Relaxed structures from a DFT study of antisite disorder in Ni2Si (Pnma); long-range order parameter 0.51, where 1 is ordered and 0 random

They can include metastable forms, forms that only their symmetry keeps from distorting, and reference structures, such as a clean host or a free molecule. Many lattices were held, and may come from another functional. Learned potentials proposed many of the starting structures, and made any amorphous part.

A periodic cell (128 Ni and 64 Si atoms), relaxed in PBEsol with the lattice free:
192
Lattice="-9.9033 -3.5071 -7.4177 -9.8569 3.4518 7.3811 0.0181 10.5369 -7.4519" pbc="T T T"
Ni -9.302 6.335 -13.162
Si -10.344 4.527 -12.016
Si -8.01 7.88 -11.923
Si -13.12 7.816 -11.729
Ni -10.434 7.997 -11.324
Ni -9.08 6.004 -10.713
Ni -9.07 2.72 -10.644
Si -6.615 6.128 -10.566
Si -11.602 6.197 -10.466
Ni -12.938 4.36 -9.55
Ni -8.188 7.964 -9.522
Ni -12.838 8.012 -9.425
Ni -10.502 0.917 -9.278
Ni -7.884 4.428 -9.305
Ni -10.453 4.472 -9.336
Ni -5.665 7.822 -9.25
Ni -15.431 7.99 -9.195
Ni -10.52 7.677 -8.753
Ni -9.232 -0.91 -8.104
Si -9.462 2.67 -8.061
Ni -14.243 6.095 -8.082
Si -6.746 6.152 -8.085
Si -14.103 9.53 -8.119
Ni -6.764 9.625 -8.107
Ni -4.306 9.589 -8.115
Ni -1.829 9.72 -8.103
Si -6.77 2.622 -8.047
Ni -11.788 2.676 -8.049
Si -11.944 5.826 -8.031
Si -9.195 5.937 -7.988
Ni -4.337 6.251 -8.002
Si -16.739 9.52 -8.031
Si -11.668 9.714 -7.974
Si -9.022 9.744 -7.965
Si -2.914 7.912 -7.058
Ni -12.62 7.747 -6.957
Ni -8.082 7.786 -7.017
Si -10.457 -2.5 -6.857
Si -15.447 4.376 -6.884
Ni -17.819 7.878 -6.875
Ni -13.229 0.721 -6.769
Ni -10.552 0.809 -6.827
Ni -7.76 4.277 -6.822
Ni -10.505 4.417 -6.792
Si -5.598 8.03 -6.784
Si -8.165 0.528 -6.721
Ni -13.039 4.319 -6.741
Si -15.408 7.628 -6.748
Si -5.368 4.599 -6.641
Si -10.318 7.933 -6.469
Ni -14.207 9.436 -5.787
Ni -9.178 2.554 -5.691
Ni -6.715 6.223 -5.681
Ni -4.252 9.676 -5.703
Ni -11.745 2.623 -5.599
Ni -4.382 2.743 -5.605
Ni -16.709 6.004 -5.59
Ni -14.165 6.098 -5.591
Ni -4.194 6.289 -5.558
Ni -16.656 9.588 -5.599
Ni -11.697 9.584 -5.582
Ni -9.186 9.623 -5.576
Ni -6.785 9.631 -5.596
Ni -11.953 -1.162 -5.498
Ni -9.349 -1.035 -5.532
Ni -6.842 -0.947 -5.532
Si -6.727 2.499 -5.484
Ni -9.257 6.042 -5.547
Si -11.714 6.153 -5.474
Ni -1.811 9.837 -5.456
Ni -14.263 2.502 -5.444
Ni -1.837 6.413 -5.415
Si -18.151 4.375 -4.57
Si -3.037 4.475 -4.585
Si -17.792 7.813 -4.558
Si -7.956 4.371 -4.49
Ni -5.524 11.474 -4.492
Ni -10.544 0.777 -4.353
Ni -7.998 0.877 -4.377
Si -12.83 0.96 -4.448
Si -10.439 4.178 -4.354
Si -13.042 4.364 -4.369
Ni -12.907 7.843 -4.384
Ni -5.51 7.918 -4.365
Si -3.18 8.076 -4.428
Ni -12.952 11.285 -4.414
Ni -10.484 11.34 -4.408
Ni -8.043 11.391 -4.374
Ni -5.498 0.868 -4.327
Ni -15.483 4.299 -4.333
Ni -5.466 4.554 -4.271
Ni -15.458 7.806 -4.312
Ni -7.983 7.877 -4.257
Ni -15.413 11.3 -4.31
Ni -10.429 7.856 -4.227
Ni -15.761 0.974 -4.017
Ni -14.162 -0.81 -3.246
Si -9.134 -0.711 -3.176
Ni -11.734 2.631 -3.152
Si -4.518 2.62 -3.186
Ni -6.846 2.759 -3.181
Ni -2.139 2.829 -3.158
Ni -11.596 5.893 -3.216
Si -16.468 6.056 -3.185
Si -6.736 6.227 -3.245
Si -6.685 9.726 -3.232
Ni -6.771 -0.883 -3.117
Ni -4.294 -0.912 -3.125
Si -11.745 -0.815 -3.096
Ni -9.26 2.618 -3.13
Si -14.223 2.678 -3.109
Ni -9.072 5.92 -3.07
Ni -14.126 6.08 -3.118
Ni -14.15 9.538 -3.142
Si -11.684 9.574 -3.149
Ni -4.326 9.708 -3.143
Si -16.838 2.823 -2.985
Si -4.319 6.157 -2.974
Si -1.585 6.207 -3.032
Ni -9.127 9.626 -3.015
Ni -17.678 0.778 -2.17
Ni -3.069 0.879 -2.062
Ni -12.865 7.845 -1.986
Ni -12.94 11.314 -2.011
Ni -10.502 11.34 -1.993
Ni -10.513 0.676 -1.854
Ni -13.09 0.948 -1.948
Ni -8.022 0.858 -1.882
Ni -5.554 0.915 -1.872
Ni -15.42 4.335 -1.85
Ni -12.962 4.252 -1.914
Si -8.133 7.826 -1.887
Ni -5.628 7.849 -1.911
Ni -8.022 11.548 -1.943
Si -15.39 0.801 -1.786
Si -8.003 4.279 -1.813
Ni -5.357 4.298 -1.793
Ni -10.423 7.86 -1.83
Ni -10.373 4.251 -1.723
Ni -17.887 4.503 -1.702
Ni -15.331 7.741 -1.653
Si -2.906 4.412 -1.636
Ni -6.867 6.072 -0.81
Ni -6.894 9.61 -0.833
Si -9.342 13.088 -0.802
Ni -16.458 2.459 -0.655
Si -4.345 2.502 -0.676
Si -13.943 6.044 -0.737
Ni -11.662 6.079 -0.692
Si -9.242 9.84 -0.652
Si -9.291 2.395 -0.636
Ni -1.944 2.533 -0.622
Ni -11.68 2.563 -0.586
Ni -6.765 2.64 -0.63
Ni -9.271 6.122 -0.638
Ni -4.358 6.138 -0.571
Ni -11.634 9.578 -0.648
Si -14.065 2.704 -0.493
Ni -17.823 0.74 0.372
Si -3.079 0.705 0.44
Ni -13.054 0.756 0.537
Ni -8.133 4.35 0.513
Ni -12.942 7.867 0.477
Ni -8 7.854 0.47
Ni -10.468 11.474 0.478
Si -5.757 0.744 0.564
Ni -10.508 0.759 0.61
Ni -15.582 4.425 0.565
Ni -13.005 4.392 0.597
Si -10.647 4.37 0.645
Si -5.753 4.572 0.597
Si -10.565 7.833 0.587
Ni -8.031 0.925 0.654
Si -15.442 0.82 0.891
Ni -9.411 2.654 1.732
Ni -9.293 9.612 1.652
Ni -14.247 2.552 1.8
Ni -6.821 2.767 1.843
Ni -11.753 6.138 1.8
Ni -9.35 6.111 1.752
Ni -11.823 2.572 1.9
Si -4.52 2.743 1.902
Ni -6.909 6.131 1.908
Si -13.026 4.322 2.909
Si -8.318 4.358 2.916
Ni -10.553 7.926 3.045
Ni -10.68 4.4 3.125
Si -6.804 2.43 4.156
Ni -9.31 2.635 4.224
Ni -9.216 6.162 4.235
Si -11.709 2.486 4.292
Ni -10.41 4.349 5.544

A periodic cell (128 Ni and 64 Si atoms), relaxed in PBEsol with the lattice free:
192
Lattice="4.9772 -10.6309 -0.0378 9.8538 7.0429 -0.1168 -0.1527 -0.0179 14.7349" pbc="T T T"
Ni 6.514 -2.732 0.38
Ni 14.115 -2.694 0.358
Ni 9.216 -2.733 0.486
Ni 6.759 0.905 0.508
Si 9.095 0.884 0.516
Ni 11.585 0.954 0.547
Si 9.174 4.451 0.5
Ni 4.371 -6.144 0.572
Si 1.761 0.908 0.566
Si 9.176 -6.282 0.677
Si 11.807 -2.708 0.71
Si 4.228 -2.501 0.671
Si 4.255 0.884 0.73
Si 6.751 -6.301 0.764
Si 1.847 -2.623 0.755
Si 6.804 4.283 0.893
Ni 10.496 -0.957 1.541
Ni 10.488 -4.595 1.61
Ni 12.96 -4.562 1.633
Ni 0.601 -0.877 1.562
Ni 5.556 -8.051 1.697
Ni 12.983 -0.904 1.715
Ni 5.5 -0.842 1.69
Ni 5.473 2.635 1.713
Ni 7.961 -8.116 1.844
Ni 3.048 -4.37 1.811
Ni 7.903 -4.39 1.807
Ni 3.035 -0.747 1.839
Ni 8.073 2.568 1.829
Si 5.412 -4.508 1.894
Ni 8.015 -1.024 1.926
Si 10.487 2.592 1.878
Si 9.534 -2.747 2.796
Si 6.769 0.817 2.802
Ni 14.229 -2.734 2.871
Si 6.713 -2.577 2.883
Si 11.721 0.559 2.946
Ni 9.316 0.795 2.943
Ni 6.651 -6.099 3.043
Ni 11.774 -2.768 2.974
Ni 4.44 -2.705 3.016
Ni 1.835 -2.642 3.042
Ni 9.291 4.374 2.971
Ni 9.189 -6.303 3.12
Si 1.692 0.697 3.14
Ni 4.189 -6.084 3.17
Ni 6.842 4.314 3.238
Ni 4.293 0.962 3.262
Si 13.109 -4.366 4.05
Si 5.56 2.635 4.126
Ni 5.56 -8.006 4.203
Si 7.829 -7.907 4.155
Si 8.083 -4.441 4.162
Si 3.033 -4.287 4.241
Ni 10.512 -0.996 4.163
Ni 13.021 -1.01 4.17
Ni 5.801 -0.77 4.207
Si 8.257 2.576 4.166
Ni 10.542 2.572 4.175
Ni 10.535 -4.606 4.316
Ni 3.155 -0.957 4.258
Si 8.235 -1.004 4.32
Ni 0.599 -0.94 4.323
Si 5.509 -4.556 4.52
Ni 6.866 -2.781 5.254
Ni 11.862 0.844 5.288
Ni 9.33 -2.785 5.365
Ni 11.84 -2.765 5.391
Ni 1.98 0.912 5.422
Ni 6.928 -6.168 5.45
Si 9.254 -6.24 5.489
Ni 1.93 -2.692 5.477
Ni 4.399 -2.725 5.473
Ni 14.334 -2.711 5.505
Ni 9.351 0.841 5.543
Si 7.029 4.444 5.494
Ni 4.434 -6.289 5.586
Si 4.243 0.552 5.581
Si 6.958 0.657 5.632
Ni 9.37 4.285 5.618
Si 10.732 -0.94 6.495
Si 5.785 -7.986 6.559
Ni 8.187 -7.943 6.646
Ni 13.123 -4.509 6.642
Si 0.787 -0.892 6.615
Si 10.676 2.533 6.551
Ni 7.934 2.564 6.575
Ni 3.16 -4.444 6.719
Si 10.663 -4.338 6.66
Ni 8.273 -0.998 6.741
Ni 5.622 -0.945 6.675
Ni 13.063 -0.946 6.657
Ni 8.271 -4.539 6.766
Ni 5.635 -4.429 6.769
Ni 3.057 -0.983 6.758
Si 5.541 2.498 6.804
Ni 6.573 4.359 7.714
Ni 11.608 -2.68 7.836
Si 4.3 -6.177 7.898
Ni 6.696 -6.241 7.902
Ni 1.661 -2.709 7.9
Ni 6.766 -2.685 7.867
Si 13.952 -2.693 7.899
Ni 4.29 -2.648 7.935
Ni 4.21 0.828 7.892
Ni 6.724 0.828 7.916
Ni 1.647 0.868 7.903
Ni 11.73 0.877 7.861
Si 9.044 0.895 8.015
Si 9.026 4.301 8.004
Si 9.054 -2.718 8.071
Si 8.958 -6.288 8.236
Ni 10.317 -0.879 8.87
Ni 5.367 -7.95 8.958
Ni 10.284 -4.507 8.963
Si 3.027 -4.26 9.018
Ni 0.375 -0.922 8.98
Ni 12.742 -4.558 9.088
Ni 12.803 -0.922 9.076
Ni 5.348 2.617 9.101
Ni 7.844 2.643 9.142
Ni 10.443 2.575 9.065
Ni 7.861 -8.101 9.178
Ni 5.441 -4.416 9.172
Ni 2.935 -0.928 9.195
Ni 5.407 -0.898 9.151
Ni 7.882 -0.904 9.179
Ni 7.823 -4.45 9.257
Si 6.488 4.361 10.128
Ni 14.205 -2.711 10.169
Si 6.565 -2.567 10.196
Ni 3.999 -5.99 10.27
Ni 11.612 -2.707 10.276
Si 1.606 -2.527 10.294
Si 11.454 0.737 10.328
Ni 9.155 0.883 10.346
Ni 6.566 -6.304 10.396
Ni 9.162 -2.684 10.352
Si 1.82 0.7 10.388
Ni 4.191 0.837 10.437
Ni 6.631 0.862 10.383
Ni 9.052 4.335 10.363
Ni 9.138 -6.266 10.483
Ni 4.071 -2.793 10.469
Si 5.244 -7.971 11.337
Si 13.041 -4.41 11.332
Ni 12.783 -0.82 11.428
Si 8.227 -4.482 11.495
Ni 10.284 -0.877 11.549
Si 8.066 2.509 11.544
Ni 7.823 -8.088 11.584
Ni 0.502 -0.918 11.61
Ni 5.405 -0.946 11.621
Ni 7.859 -0.92 11.561
Ni 5.536 2.691 11.599
Ni 10.547 2.738 11.584
Ni 10.646 -4.526 11.709
Ni 2.933 -1.002 11.693
Si 3.207 -4.441 11.814
Ni 5.813 -4.319 11.751
Si 11.579 -2.495 12.511
Ni 13.897 -2.609 12.607
Si 6.759 -6.365 12.662
Ni 11.639 0.923 12.737
Ni 4.371 -6.272 12.757
Ni 9.155 -2.709 12.784
Si 6.815 -2.523 12.791
Ni 6.664 0.898 12.766
Si 6.6 4.35 12.815
Si 1.619 -2.599 12.887
Ni 9.139 0.944 12.917
Ni 1.508 0.954 12.879
Ni 8.978 4.494 12.859
Ni 9.194 -6.304 13.031
Ni 4.076 0.827 13.027
Ni 4.404 -2.593 13.101
Ni 7.575 -4.532 13.828
Ni 12.365 -4.318 13.777
Si 9.984 6.364 13.789
Si 10.239 -0.842 13.922
Si 5.223 -4.541 14.045
Si 10.024 -4.41 14.04
Ni 12.545 -0.974 13.999
Si 5.518 -0.724 13.993
Si 5.342 2.469 13.951
Si 5.1 -8.005 14.062
Ni 7.64 -7.935 14.14
Ni 2.867 -4.261 14.075
Ni 2.639 -0.946 14.147
Ni 7.89 -0.914 14.082
Ni 7.701 2.802 14.07
Ni 10.27 2.79 14.213

A periodic cell (128 Ni and 64 Si atoms), relaxed in PBEsol with the lattice free:
192
Lattice="-9.8165 -7.1082 0.0997 -9.8064 7.0949 0.1501 0.1769 -0.0473 -14.795" pbc="T T T"
Ni -8.049 0.831 -14.402
Ni -7.865 4.369 -14.248
Si -10.298 -6.072 -14.07
Ni -5.363 -2.772 -14.101
Si -15.333 -2.725 -14.087
Ni -2.901 0.736 -14.149
Ni -7.825 -2.765 -14.042
Ni -12.856 -2.719 -13.954
Si -5.628 0.747 -13.988
Ni -15.207 0.875 -14.04
Ni -12.757 0.896 -14.016
Si -10.385 4.262 -14.024
Ni -12.735 4.373 -13.959
Si -10.365 -2.931 -13.86
Ni -17.711 0.771 -13.927
Si -10.485 0.845 -13.91
Ni -9.279 -0.987 -13.106
Ni -4.346 2.465 -13.15
Ni -9.341 6.127 -13.115
Ni -4.286 -0.936 -12.968
Si -14.024 -0.751 -12.999
Ni -9.137 2.61 -13.031
Ni -6.589 -4.551 -12.907
Si -1.881 -1.127 -12.881
Ni -16.441 -0.995 -12.814
Ni -6.799 -0.938 -12.772
Ni -11.641 -4.516 -12.71
Ni -11.694 -0.849 -12.705
Ni -13.97 2.603 -12.715
Ni -11.539 2.626 -12.708
Ni -6.747 2.687 -12.739
Ni -9.019 -4.696 -12.591
Si -8.056 0.806 -12.002
Si -7.993 4.531 -11.916
Si -7.814 -2.815 -11.751
Ni -0.809 0.635 -11.788
Si -3.149 0.739 -11.839
Ni -14.886 -2.586 -11.735
Ni -5.426 -2.748 -11.633
Si -12.559 -2.625 -11.647
Ni -10.29 0.838 -11.554
Ni -5.526 0.84 -11.554
Ni -10.29 4.377 -11.579
Ni -10.204 -2.781 -11.543
Si -17.495 0.672 -11.505
Ni -15.082 0.759 -11.536
Si -12.65 1.084 -11.435
Ni -12.747 4.398 -11.437
Si -4.12 2.701 -10.777
Ni -6.68 -4.586 -10.495
Ni -8.876 -0.892 -10.543
Si -6.684 2.531 -10.473
Ni -9.044 6.184 -10.487
Si -11.434 -4.483 -10.357
Si -6.485 -1.123 -10.43
Ni -4.122 -0.892 -10.384
Ni -8.948 2.595 -10.385
Ni -16.367 -1.128 -10.274
Si -1.634 -1.07 -10.309
Ni -11.656 -0.924 -10.292
Si -13.978 -0.774 -10.289
Si -8.999 -4.505 -10.197
Ni -13.975 2.636 -10.218
Ni -11.463 2.615 -10.202
Ni -3.073 1.07 -9.376
Si -7.904 4.451 -9.351
Si -15.089 -2.774 -9.252
Ni -7.803 -2.695 -9.272
Ni -10.37 -6.147 -9.228
Si -7.968 0.759 -9.228
Si -5.375 0.835 -9.223
Ni -10.271 -2.686 -9.092
Ni -5.332 -2.647 -9.044
Ni -15.197 0.745 -9.017
Ni -17.665 0.765 -8.97
Ni -12.772 0.869 -8.957
Ni -12.692 4.363 -8.988
Ni -10.163 4.417 -8.957
Si -12.514 -2.526 -8.852
Ni -10.207 0.761 -8.944
Si -6.603 -4.431 -8.162
Si -4.019 -0.973 -7.97
Ni -1.77 -0.811 -8.002
Ni -6.563 -0.731 -8.02
Si -9.089 2.64 -7.96
Ni -6.367 2.721 -8.025
Si -9.267 6.373 -7.989
Ni -11.59 -4.426 -7.907
Ni -9.009 -4.436 -7.863
Si -9.088 -1.154 -7.894
Si -4.053 2.605 -7.88
Si -16.457 -0.824 -7.83
Si -13.983 -0.845 -7.686
Ni -14.051 2.642 -7.699
Ni -11.562 -0.834 -7.59
Ni -11.426 2.6 -7.635
Ni -7.952 4.511 -7.061
Ni -7.997 0.942 -6.888
Ni -10.349 -6.213 -6.686
Ni -7.832 -2.654 -6.714
Si -5.565 -2.507 -6.651
Ni -3.128 0.912 -6.73
Si -10.64 4.519 -6.678
Ni -10.394 -2.716 -6.601
Ni -15.369 0.945 -6.595
Si -10.324 0.869 -6.572
Si -12.876 0.979 -6.596
Ni -12.958 -2.737 -6.55
Si -5.6 0.86 -6.506
Si -17.78 1.025 -6.528
Ni -12.918 4.371 -6.492
Si -15.354 -2.644 -6.409
Ni -4.29 -0.875 -5.561
Ni -9.303 2.856 -5.631
Ni -1.825 -0.922 -5.457
Ni -9.201 -0.825 -5.513
Ni -6.75 -0.829 -5.453
Ni -6.635 2.702 -5.518
Ni -9.213 6.049 -5.536
Ni -11.578 -4.488 -5.385
Ni -9.155 -4.46 -5.408
Ni -6.723 -4.405 -5.428
Ni -16.606 -0.836 -5.401
Ni -14.051 -0.831 -5.398
Si -14.163 2.754 -5.26
Si -4.064 2.658 -5.185
Ni -11.624 -0.534 -5.091
Ni -11.697 2.308 -5.049
Si -7.884 4.405 -4.465
Ni -5.476 -2.65 -4.267
Si -8.016 -2.55 -4.32
Ni -10.37 -6.289 -4.201
Ni -2.99 0.837 -4.243
Ni -5.407 0.899 -4.21
Si -10.413 4.504 -4.173
Ni -15.332 -2.66 -4.077
Ni -10.361 -2.684 -4.143
Ni -12.771 -2.636 -4.115
Si -17.854 0.818 -4.123
Ni -15.449 0.884 -4.074
Si -10.091 0.86 -4.052
Ni -7.854 1.004 -4.149
Ni -12.711 4.398 -4.009
Si -13.124 0.787 -3.928
Ni -9.344 2.758 -3.109
Ni -8.933 -4.581 -3.005
Ni -11.545 -4.534 -2.968
Ni -6.678 -0.945 -3.033
Ni -4.226 -0.907 -3.032
Si -1.824 -0.777 -2.976
Si -6.513 2.619 -3.023
Ni -8.981 6.19 -3.019
Si -6.515 -4.336 -2.946
Ni -14.032 -0.943 -2.868
Ni -9.23 -0.914 -2.921
Ni -13.996 2.639 -2.902
Ni -4.195 2.645 -2.927
Si -16.308 -0.934 -2.822
Si -11.59 -0.944 -2.731
Si -11.671 2.673 -2.632
Ni -7.772 4.335 -2.05
Si -7.74 0.69 -1.891
Si -10.35 -3.012 -1.82
Ni -7.947 -2.69 -1.843
Ni -5.437 -2.648 -1.761
Ni -2.958 0.799 -1.781
Ni -10.363 4.517 -1.753
Ni -10.25 -6.307 -1.665
Ni -12.715 -2.647 -1.687
Ni -12.705 0.819 -1.66
Ni -15.176 -2.746 -1.553
Ni -5.385 0.83 -1.647
Ni -15.332 0.905 -1.649
Ni -12.8 4.488 -1.599
Ni -10.103 0.896 -1.49
Si -17.704 1.035 -1.416
Si -9.027 2.787 -0.718
Ni -6.736 -4.396 -0.565
Si -9.023 -1.1 -0.555
Si -4.199 -0.981 -0.585
Si -4.08 2.621 -0.635
Si -9.058 6.106 -0.621
Ni -11.632 -4.46 -0.451
Ni -16.587 -0.877 -0.525
Ni -6.676 -0.932 -0.495
Ni -6.651 2.573 -0.512
Ni -9.187 -4.392 -0.412
Ni -14.051 -0.896 -0.432
Ni -1.601 -0.893 -0.401
Ni -14.071 2.661 -0.408
Ni -11.509 2.651 -0.394
Ni -11.341 -1.047 -0.35
